Relaxed structures from a DFT study of VI2 (P-3m1)

They can include metastable forms and reference structures, such as a clean host or a free molecule. Learned potentials proposed many of the starting structures, and made any amorphous part.

A crystal (VI2, net moment 6 μB), relaxed in rev-vdW-DF2:
{"group": "P-3m1", "cell": {"a": 4.084, "c": 6.653}, "sites": [["I", "2d", "1/3", "2/3", 0.7638], ["V", "1a", 0, 0, 0]]}
